Relaxed structures from a DFT study of Tl on Si's site at the coherent twin boundary on (111) in SiC (F-43m)

They can include metastable forms and reference structures, such as a clean host or a free molecule. Learned potentials proposed many of the starting structures, and made any amorphous part.

A guest at one site (C168Si167Tl, charge -1), relaxed in r2SCAN:
336
Lattice="9.2414 -5.3355 0 0 10.671 0 0 0 35.2273" pbc="T T T"
C 7.674 -2.652 1.832
C 4.649 2.684 1.831
C 1.541 7.972 1.831
C 0.003 0.002 1.87
C 3.079 0.002 1.87
C 6.155 0.007 1.868
C 9.239 -0.009 1.868
C 1.541 2.665 1.87
C 7.711 2.67 1.868
C 3.083 5.327 1.868
C 6.168 5.343 1.868
C 4.612 8.006 1.868
Si 6.153 -3.548 2.501
Si 9.206 -3.536 2.48
Si 4.614 -0.885 2.506
Si 7.69 -0.886 2.501
Si 3.117 1.8 2.48
Si 6.17 1.787 2.501
Si 1.541 4.438 2.506
Si 4.632 4.45 2.501
Si 7.709 4.451 2.506
Si 0.003 7.103 2.501
Si 3.078 7.103 2.501
Si 1.541 9.74 2.48
C 9.017 -3.427 4.296
C 3.306 1.909 4.296
C 1.541 9.522 4.296
C 4.611 -0.883 4.392
C 7.67 -0.86 4.39
C 9.232 1.737 4.39
C 6.202 1.792 4.39
C 1.541 4.435 4.392
C 4.652 4.475 4.39
C 7.712 4.453 4.392
C 3.09 7.073 4.39
C 6.121 7.127 4.39
Si 6.148 -1.771 5.016
Si 9.204 -1.754 5.006
Tl 1.541 0.89 5.021
Si 4.661 0.91 5.006
Si 7.701 0.89 5.016
Si 9.24 3.513 5.006
Si 3.119 3.582 5.006
Si 6.174 3.565 5.016
Si 1.54 6.21 5.016
Si 4.621 6.225 5.016
Si 7.662 6.246 5.006
Si 3.083 8.848 5.006
C 7.703 -4.445 6.911
C 3.079 -1.777 6.911
C 6.159 -1.777 6.912
C 4.62 0.891 6.911
C 7.701 0.89 6.912
C 0 3.556 6.911
C 3.081 3.556 6.911
C 6.163 3.558 6.912
C 1.54 6.223 6.912
C 4.621 6.225 6.912
C 0.002 8.894 6.911
C 1.54 0.89 7.195
Si 4.618 -2.667 7.539
Si 7.703 -2.668 7.541
Si 6.159 0.003 7.539
Si 9.24 -0.002 7.539
Si 4.619 2.667 7.541
Si 7.704 2.669 7.539
Si 3.082 5.333 7.539
Si 6.163 5.338 7.539
Si 1.54 8.006 7.541
Si 3.089 -0.004 7.588
Si 1.54 2.678 7.588
Si 9.233 5.331 7.588
C 4.623 -2.669 9.442
C 7.704 -2.669 9.446
C 6.164 0 9.442
C 4.618 2.667 9.446
C 7.699 2.666 9.442
C -0.001 5.339 9.442
C 3.081 5.339 9.442
C 6.158 5.335 9.442
C 1.54 8.007 9.446
C 3.104 -0.013 9.483
C 1.54 2.696 9.483
C 9.217 5.322 9.483
Si 6.162 -1.779 10.061
Si 9.239 -1.771 10.076
Si 1.54 0.89 10.057
Si 4.628 0.888 10.076
Si 7.701 0.89 10.061
Si 3.082 3.565 10.076
Si 6.159 3.557 10.061
Si 9.236 3.552 10.076
Si 1.54 6.227 10.061
Si 4.621 6.225 10.061
Si 7.694 6.223 10.076
Si 3.086 8.888 10.076
C 7.696 -4.443 11.966
C 6.159 -1.777 11.957
C 9.236 -1.775 11.966
C 1.54 0.89 11.959
C 4.626 0.893 11.967
C 7.701 0.89 11.957
C 3.085 3.561 11.966
C 6.162 3.558 11.957
C 1.54 6.224 11.957
C 4.62 6.225 11.957
C 0 8.887 11.966
C 3.08 8.887 11.966
Si 6.158 -3.555 12.582
Si 1.54 -0.889 12.581
Si 4.62 -0.888 12.581
Si 7.698 -0.887 12.582
Si -0.001 1.779 12.581
Si 3.08 1.779 12.581
Si 6.163 1.781 12.582
Si 1.54 4.447 12.581
Si 4.623 4.448 12.582
Si 7.701 4.447 12.581
Si 0 7.112 12.582
Si 3.08 7.112 12.582
C 6.159 -3.555 14.474
C 1.54 -0.889 14.474
C 4.62 -0.889 14.474
C 7.699 -0.888 14.474
C -0.001 1.779 14.474
C 3.08 1.779 14.474
C 6.162 1.78 14.474
C 1.54 4.447 14.474
C 4.622 4.448 14.474
C 7.701 4.447 14.474
C 0 7.112 14.474
C 3.08 7.112 14.474
Si 4.619 -2.667 15.096
Si 7.7 -2.667 15.095
Si 0 0.001 15.095
Si 3.08 0.001 15.095
Si 6.16 0.001 15.096
Si 1.54 2.668 15.095
Si 4.621 2.669 15.095
Si 7.702 2.668 15.096
Si -0.001 5.335 15.096
Si 3.08 5.335 15.096
Si 6.161 5.337 15.096
Si 1.54 8.003 15.095
C 4.62 -2.667 16.986
C 7.7 -2.667 16.986
C 0 0.001 16.986
C 3.08 0.001 16.986
C 6.16 0.001 16.986
C 1.54 2.668 16.986
C 4.62 2.668 16.986
C 7.701 2.668 16.986
C -0.001 5.336 16.986
C 3.08 5.336 16.986
C 6.161 5.336 16.986
C 1.54 8.004 16.986
Si 7.701 -4.446 17.609
Si 3.08 -1.778 17.609
Si 6.16 -1.778 17.609
Si 1.54 0.89 17.609
Si 4.62 0.89 17.609
Si 7.701 0.89 17.609
Si -0.001 3.557 17.609
Si 3.08 3.557 17.609
Si 6.161 3.558 17.609
Si 1.54 6.225 17.609
Si 4.62 6.225 17.609
Si 0 8.893 17.609
C 7.701 -4.446 19.498
C 3.08 -1.778 19.498
C 6.16 -1.778 19.498
C 1.54 0.89 19.498
C 4.62 0.89 19.498
C 7.701 0.89 19.498
C 0 3.557 19.498
C 3.08 3.557 19.498
C 6.161 3.558 19.498
C 1.54 6.225 19.498
C 4.62 6.225 19.498
C 0 8.893 19.498
Si 6.161 -3.557 20.123
Si 1.54 -0.889 20.123
Si 4.62 -0.889 20.123
Si 7.701 -0.889 20.123
Si 0 1.779 20.123
Si 3.08 1.779 20.123
Si 6.16 1.779 20.123
Si 1.54 4.447 20.123
Si 4.62 4.447 20.123
Si 7.701 4.447 20.123
Si 0 7.114 20.123
Si 3.08 7.114 20.123
C 6.161 -3.557 22.01
C 1.54 -0.889 22.01
C 4.62 -0.889 22.01
C 7.701 -0.889 22.01
C 0 1.779 22.01
C 3.08 1.779 22.01
C 6.161 1.779 22.01
C 1.54 4.447 22.01
C 4.62 4.447 22.01
C 7.701 4.447 22.01
C 0 7.114 22.01
C 3.08 7.114 22.01
Si 4.62 -2.667 22.636
Si 7.701 -2.667 22.636
Si 0 0 22.636
Si 3.08 0 22.636
Si 6.161 0 22.636
Si 1.54 2.668 22.636
Si 4.62 2.668 22.636
Si 7.701 2.668 22.636
Si 0 5.336 22.636
Si 3.08 5.336 22.636
Si 6.161 5.336 22.636
Si 1.54 8.004 22.636
C 4.621 -2.667 24.52
C 7.701 -2.667 24.52
C 0 0 24.52
C 3.08 0 24.52
C 6.161 0 24.52
C 1.54 2.668 24.52
C 4.621 2.668 24.52
C 7.701 2.668 24.52
C 0 5.336 24.52
C 3.08 5.336 24.52
C 6.161 5.336 24.52
C 1.54 8.004 24.52
Si 7.701 -4.446 25.154
Si 3.08 -1.778 25.154
Si 6.161 -1.778 25.154
Si 1.54 0.89 25.153
Si 4.621 0.89 25.154
Si 7.701 0.89 25.154
Si 0 3.557 25.154
Si 3.08 3.557 25.154
Si 6.161 3.557 25.154
Si 1.54 6.225 25.154
Si 4.621 6.225 25.154
Si 0 8.893 25.154
C 7.701 -4.446 27.042
C 3.08 -1.778 27.042
C 6.161 -1.778 27.042
C 1.54 0.889 27.041
C 4.621 0.89 27.042
C 7.701 0.889 27.042
C 0 3.557 27.042
C 3.081 3.557 27.042
C 6.161 3.557 27.042
C 1.54 6.225 27.042
C 4.621 6.225 27.042
C 0 8.893 27.042
Si 4.621 -2.668 27.671
Si 7.701 -2.667 27.671
Si 0 0 27.67
Si 3.08 0 27.67
Si 6.161 0 27.671
Si 1.54 2.668 27.67
Si 4.621 2.668 27.671
Si 7.701 2.668 27.671
Si 0 5.336 27.671
Si 3.081 5.336 27.671
Si 6.161 5.336 27.671
Si 1.54 8.003 27.671
C 4.621 -2.668 29.552
C 7.701 -2.667 29.553
C 0.001 0.001 29.551
C 3.08 0.001 29.551
C 6.161 0 29.552
C 1.54 2.667 29.551
C 4.621 2.668 29.553
C 7.702 2.668 29.552
C 0 5.336 29.552
C 3.081 5.336 29.552
C 6.161 5.336 29.552
C 1.54 8.003 29.553
Si 6.161 -3.557 30.185
Si 1.54 -0.889 30.184
Si 4.62 -0.888 30.182
Si 7.701 -0.889 30.185
Si 0.001 1.779 30.184
Si 3.08 1.779 30.184
Si 6.162 1.779 30.185
Si 1.54 4.445 30.182
Si 4.621 4.447 30.185
Si 7.703 4.447 30.182
Si 0 7.114 30.185
Si 3.081 7.114 30.185
C 6.161 -3.556 32.065
C 1.541 -0.889 32.064
C 4.618 -0.888 32.06
C 7.701 -0.889 32.065
C 0.001 1.778 32.064
C 3.08 1.778 32.064
C 6.162 1.779 32.065
C 1.541 4.444 32.06
C 4.622 4.447 32.065
C 7.704 4.448 32.06
C 0 7.113 32.065
C 3.081 7.113 32.065
Si 7.702 -4.446 32.697
Si 3.081 -1.778 32.697
Si 6.157 -1.776 32.694
Si 1.541 0.889 32.7
Si 4.62 0.889 32.697
Si 7.701 0.889 32.701
Si 0.001 3.557 32.697
Si 3.08 3.557 32.697
Si 6.166 3.56 32.694
Si 1.541 6.22 32.694
Si 4.621 6.225 32.701
Si 0.001 8.893 32.697
C 7.702 -4.444 34.575
C 3.079 -1.779 34.575
C 6.151 -1.772 34.568
C 1.541 0.89 34.579
C 4.62 0.891 34.575
C 7.702 0.89 34.582
C -0.001 3.556 34.575
C 3.082 3.556 34.575
C 6.172 3.563 34.568
C 1.541 6.213 34.568
C 4.621 6.225 34.582
C 0.003 8.893 34.575
Si 4.616 -2.665 35.214
Si 7.688 -2.66 35.198
Si 0.001 0.001 35.217
Si 3.08 0.001 35.217
Si 6.157 0.003 35.214
Si 1.541 2.667 35.217
Si 4.634 2.676 35.198
Si 7.706 2.67 35.214
Si 0 5.331 35.214
Si 3.081 5.331 35.214
Si 6.166 5.339 35.214
Si 1.541 7.988 35.198

A guest at one site (C168Si167Tl, charge -1), relaxed in r2SCAN:
336
Lattice="9.2414 -5.3355 0 0 10.671 0 0 0 35.2273" pbc="T T T"
C 4.621 -2.667 1.868
C 7.702 -2.668 1.868
C 0 0 1.87
C 3.081 0 1.87
C 6.161 0 1.87
C 1.541 2.667 1.87
C 4.621 2.667 1.87
C 7.701 2.667 1.868
C 0.001 5.335 1.868
C 3.081 5.335 1.87
C 6.161 5.335 1.868
C 1.541 8.004 1.868
Si 6.161 -3.557 2.498
Si 1.541 -0.889 2.502
Si 4.621 -0.889 2.502
Si 7.702 -0.89 2.501
Si 0.001 1.778 2.502
Si 3.081 1.778 2.504
Si 6.161 1.778 2.502
Si 1.541 4.446 2.502
Si 4.621 4.446 2.502
Si 7.701 4.446 2.501
Si 0 7.114 2.498
Si 3.081 7.115 2.501
C 6.161 -3.557 4.374
C 1.54 -0.89 4.382
C 4.621 -0.89 4.382
C 7.703 -0.89 4.38
C 0 1.778 4.382
C 3.081 1.778 4.384
C 6.161 1.778 4.382
C 1.541 4.446 4.382
C 4.621 4.446 4.382
C 7.701 4.445 4.38
C 0 7.114 4.374
C 3.081 7.115 4.38
Si 3.081 -1.778 5.017
Si 6.162 -1.782 5.011
Si 1.54 0.889 5.018
Si 4.621 0.889 5.018
Si 7.705 0.89 5.011
Si 0.001 3.556 5.017
Si 3.081 3.557 5.018
Si 6.161 3.556 5.017
Si 1.539 6.227 5.011
Si 4.623 6.227 5.011
Si 7.699 6.225 5.011
Si -0.001 8.889 5.011
C 3.081 -1.778 6.895
C 6.164 -1.784 6.886
C 1.538 0.887 6.896
C 4.624 0.887 6.896
C 7.708 0.889 6.886
C 0.002 3.556 6.895
C 3.081 3.56 6.896
C 6.161 3.556 6.895
C 9.239 3.551 6.886
C 1.537 6.23 6.886
C 4.625 6.23 6.886
C 7.695 6.225 6.886
Si 4.623 -2.665 7.534
Si 7.704 -2.671 7.534
Si 3.081 0 7.539
Si 6.175 -0.008 7.519
Si 1.541 2.667 7.539
Si 4.621 2.667 7.539
Si 7.7 2.664 7.534
Si 0.004 5.335 7.534
Si 6.158 5.335 7.534
Si 9.229 5.328 7.519
Si 3.081 5.35 7.519
Si 1.539 8.006 7.534
C 4.625 -2.659 9.421
C 7.708 -2.676 9.421
C 3.081 0.002 9.425
C 6.19 -0.017 9.386
C 1.543 2.666 9.425
C 4.619 2.666 9.425
C 7.696 2.659 9.421
C 0.01 5.334 9.421
C 6.152 5.334 9.421
C 9.213 5.319 9.386
C 3.081 5.368 9.386
C 1.537 8.012 9.421
Si 1.505 0.868 10.033
Si 4.658 0.868 10.033
Si 3.081 3.599 10.033
Si 3.081 -1.771 10.057
Si 6.173 -1.782 10.054
Si 7.711 0.88 10.054
Si 0.007 3.553 10.057
Si 6.155 3.553 10.057
Si 9.23 3.553 10.054
Si 1.544 6.236 10.054
Si 4.618 6.236 10.054
Si 7.693 6.216 10.054
C 1.318 0.76 11.849
C 4.845 0.76 11.849
C 3.081 3.815 11.849
C 3.081 -1.768 11.942
C 6.193 -1.808 11.942
C 7.742 0.877 11.942
C 9.211 3.528 11.942
C 0.011 3.551 11.942
C 6.152 3.551 11.942
C 7.662 6.212 11.942
C 1.532 6.265 11.942
C 4.631 6.265 11.942
Si 6.162 -3.557 12.57
Si 9.203 -3.577 12.559
Si 4.658 -0.913 12.559
Si 7.715 -0.897 12.568
Tl 3.081 1.778 12.582
Si 6.201 1.758 12.559
Si 7.689 4.439 12.568
Si 1.539 4.49 12.559
Si 4.624 4.49 12.559
Si 0.001 7.114 12.57
Si 3.081 7.128 12.568
Si 1.504 9.758 12.559
C 6.162 -3.557 14.468
C 1.542 -0.889 14.464
C 4.621 -0.889 14.464
C 7.703 -0.89 14.464
C 0.002 1.778 14.464
C 6.161 1.778 14.464
C 1.542 4.445 14.464
C 4.621 4.445 14.464
C 7.701 4.445 14.465
C 0.001 7.114 14.468
C 3.081 7.115 14.464
C 3.081 1.778 14.753
Si 4.621 -2.666 15.089
Si 7.704 -2.669 15.089
Si 0.003 0.001 15.087
Si 3.081 -0.009 15.139
Si 6.16 0.001 15.087
Si 1.534 2.672 15.139
Si 4.629 2.672 15.139
Si 7.7 2.666 15.089
Si 0.003 5.334 15.089
Si 3.081 5.333 15.087
Si 6.16 5.334 15.089
Si 1.542 8.005 15.089
C 7.7 -2.665 16.988
C 0.003 0.001 16.986
C 3.081 -0.027 17.03
C 6.16 0.001 16.986
C 9.239 0 16.988
C 1.518 2.681 17.03
C 4.645 2.681 17.03
C 7.704 2.67 16.988
C 3.081 5.333 16.986
C 6.165 5.336 16.988
C 1.542 8 16.988
C 4.62 8 16.988
Si 7.704 -4.444 17.607
Si 6.159 -1.778 17.607
Si 9.232 -1.773 17.628
Si 1.541 0.889 17.62
Si 4.622 0.889 17.62
Si 7.7 0.891 17.607
Si 3.081 3.557 17.62
Si 6.173 3.563 17.628
Si 1.54 6.222 17.607
Si 4.623 6.222 17.607
Si 0.004 8.893 17.607
Si 3.081 8.88 17.628
C 7.704 -4.445 19.504
C 6.16 -1.778 19.504
C 9.233 -1.774 19.519
C 1.54 0.888 19.514
C 4.623 0.888 19.514
C 7.701 0.89 19.504
C 3.081 3.559 19.514
C 6.171 3.562 19.519
C 1.541 6.222 19.504
C 4.622 6.222 19.504
C 0.003 8.893 19.504
C 3.081 8.882 19.519
Si 6.162 -3.557 20.124
Si 4.62 -0.892 20.13
Si 7.697 -0.886 20.131
Si 0 1.78 20.13
Si 3.081 1.778 20.13
Si 6.163 1.78 20.13
Si 1.539 4.446 20.13
Si 4.624 4.446 20.13
Si 7.707 4.449 20.131
Si 0.001 7.114 20.124
Si 3.081 7.108 20.131
Si 1.542 9.779 20.13
C 6.162 -3.557 22.018
C 1.541 -0.89 22.022
C 4.621 -0.89 22.022
C 7.699 -0.888 22.023
C 0 1.779 22.022
C 3.081 1.778 22.022
C 6.162 1.779 22.022
C 1.54 4.446 22.022
C 4.622 4.446 22.022
C 7.705 4.448 22.023
C 0.001 7.114 22.018
C 3.081 7.11 22.023
Si 7.701 -2.667 22.642
Si 0.002 0.001 22.644
Si 3.081 -0.001 22.642
Si 6.16 0.001 22.644
Si 1.541 2.668 22.642
Si 4.622 2.668 22.642
Si 7.703 2.668 22.642
Si -0.001 5.336 22.642
Si 3.081 5.334 22.644
Si 6.163 5.336 22.642
Si 1.541 8.002 22.642
Si 4.621 8.002 22.642
C 4.621 -2.669 24.532
C 7.701 -2.668 24.532
C 0.001 0 24.533
C 3.081 0 24.532
C 6.161 0 24.533
C 1.541 2.668 24.532
C 4.621 2.668 24.532
C 7.702 2.668 24.532
C 0 5.336 24.532
C 3.081 5.335 24.533
C 6.162 5.336 24.532
C 1.541 8.003 24.532
Si 7.702 -4.446 25.16
Si 3.081 -1.779 25.159
Si 6.161 -1.779 25.16
Si 1.541 0.889 25.161
Si 4.621 0.889 25.161
Si 7.701 0.889 25.16
Si 0 3.557 25.159
Si 3.081 3.557 25.161
Si 6.162 3.557 25.159
Si 1.541 6.224 25.16
Si 4.621 6.224 25.16
Si 0.001 8.892 25.16
C 7.702 -4.446 27.053
C 3.081 -1.779 27.053
C 6.161 -1.779 27.053
C 1.541 0.889 27.054
C 4.621 0.889 27.054
C 7.702 0.889 27.053
C 0 3.557 27.053
C 3.081 3.557 27.054
C 6.161 3.557 27.053
C 1.541 6.225 27.053
C 4.621 6.225 27.053
C 0.001 8.892 27.053
Si 4.621 -2.668 27.676
Si 7.702 -2.668 27.676
Si 0 0 27.676
Si 3.081 0 27.676
Si 6.161 0 27.676
Si 1.541 2.668 27.676
Si 4.621 2.668 27.676
Si 7.702 2.668 27.676
Si 0 5.335 27.676
Si 3.081 5.335 27.676
Si 6.161 5.335 27.676
Si 1.541 8.003 27.676
C 4.621 -2.668 29.562
C 7.702 -2.668 29.562
C 0 0 29.562
C 3.081 0 29.562
C 6.161 0 29.562
C 1.541 2.668 29.562
C 4.621 2.668 29.562
C 7.701 2.668 29.562
C 0 5.335 29.562
C 3.081 5.335 29.562
C 6.161 5.335 29.562
C 1.541 8.003 29.562
Si 6.161 -3.557 30.189
Si 1.541 -0.889 30.189
Si 4.621 -0.889 30.189
Si 7.702 -0.889 30.189
Si 0 1.778 30.189
Si 3.081 1.778 30.19
Si 6.161 1.778 30.189
Si 1.541 4.446 30.189
Si 4.621 4.446 30.189
Si 7.701 4.446 30.189
Si 0 7.114 30.189
Si 3.081 7.114 30.189
C 6.161 -3.557 32.074
C 1.54 -0.889 32.074
C 4.621 -0.889 32.074
C 7.702 -0.889 32.074
C 0 1.778 32.074
C 3.081 1.778 32.074
C 6.161 1.778 32.074
C 1.541 4.446 32.074
C 4.621 4.446 32.074
C 7.701 4.446 32.074
C 0 7.114 32.074
C 3.081 7.114 32.074
Si 7.701 -4.447 32.702
Si 3.081 -1.778 32.702
Si 6.161 -1.779 32.702
Si 1.541 0.889 32.703
Si 4.621 0.889 32.703
Si 7.701 0.889 32.702
Si 0.001 3.557 32.702
Si 3.081 3.557 32.703
Si 6.161 3.557 32.702
Si 1.541 6.225 32.702
Si 4.621 6.225 32.702
Si 0 8.892 32.702
C 7.701 -4.447 34.585
C 3.081 -1.778 34.585
C 6.161 -1.779 34.585
C 1.54 0.889 34.586
C 4.621 0.889 34.586
C 7.701 0.889 34.585
C 0.001 3.557 34.585
C 3.081 3.557 34.586
C 6.161 3.557 34.585
C 1.541 6.225 34.585
C 4.621 6.225 34.585
C 0 8.892 34.585
Si 4.621 -2.667 35.215
Si 7.702 -2.668 35.215
Si 0 0 35.216
Si 3.081 0 35.216
Si 6.161 0 35.216
Si 1.541 2.668 35.216
Si 4.621 2.668 35.216
Si 7.701 2.668 35.215
Si 0.001 5.335 35.215
Si 3.081 5.335 35.216
Si 6.161 5.335 35.215
Si 1.541 8.004 35.215
